Relaxed point defects in K4AlSe3 (C2/m)

Each is one defect in a periodic cell, named by the atoms that it adds and removes. Nearby atoms may have rearranged, and its site needn't be the most stable one. Unless it was free, the lattice is the bulk crystal's, which may come from another functional.

One Se vacancy (Al8K32Se23), relaxed in r2SCAN+rVV10:
63
Lattice="-9.1598 0 -7.3172 19.4037 0 -0.0597 -18.3196 -14.392 -14.6344" pbc="T T T"
Al -19.065 -14.269 -21.475
Se -14.756 -14.358 -20.618
K -21.467 -14.318 -19.288
K -11.872 -14.376 -19.245
K -14.573 -14.375 -17.39
K -9.874 -12.058 -17.082
K -14.732 -9.601 -17.069
K -5.038 -9.581 -17
K -19.68 -11.965 -16.568
Se -6.809 -12.29 -16.319
Se -1.966 -9.266 -16.27
Se -16.567 -12.291 -16.239
Se -11.645 -9.369 -16.242
Se -11.731 -14.294 -15.964
K -8.497 -9.58 -14.779
K -3.849 -11.99 -14.673
K -13.597 -11.928 -14.688
K -18.265 -9.564 -14.609
Al -14.727 -7.219 -14.251
Al -5.034 -7.179 -14.281
Se -10.367 -7.264 -13.309
Se -0.695 -7.17 -13.316
Se -0.731 -12.299 -13.152
Se -5.572 -9.318 -13.124
Se -15.275 -9.305 -13.02
K 2.348 -12.019 -12.379
K -2.479 -9.585 -12.412
K -7.611 -12.114 -12.348
K -12.211 -9.553 -12.275
K 2.181 -7.149 -11.973
K -7.518 -7.214 -11.93
K -10.211 -7.194 -10.051
K -0.529 -7.223 -10.08
K 4.17 -4.79 -9.743
K -5.582 -4.795 -9.631
K -0.759 -2.319 -9.481
Se 7.228 -5.08 -8.985
Se 2.381 -2.131 -8.956
Se -2.5 -5.138 -8.919
Se -7.367 -2.11 -8.935
Se 2.377 -7.153 -8.754
Se -7.333 -7.215 -8.698
Al 6.691 -7.155 -7.761
Al -3.004 -7.249 -7.736
K 0.571 -4.781 -7.356
K -9.154 -4.732 -7.331
K -4.307 -2.405 -7.33
K 5.378 -2.448 -7.327
Al 8.948 -0.073 -6.955
Se -6.104 -0.002 -5.962
Se -6.076 -5.09 -5.771
Se -1.255 -2.163 -5.812
Se 3.605 -5.101 -5.729
Se 8.428 -2.11 -5.688
K -2.983 -4.837 -5.077
K 1.816 -2.389 -5.061
K 6.685 -4.798 -4.972
K 11.517 -2.391 -5.018
K 13.495 -0.023 -2.794
K -1.268 -2.394 -2.443
Se 16.337 -0.077 -1.414
Al 10.965 -0.009 -0.464
Al 1.269 -0.025 -0.399
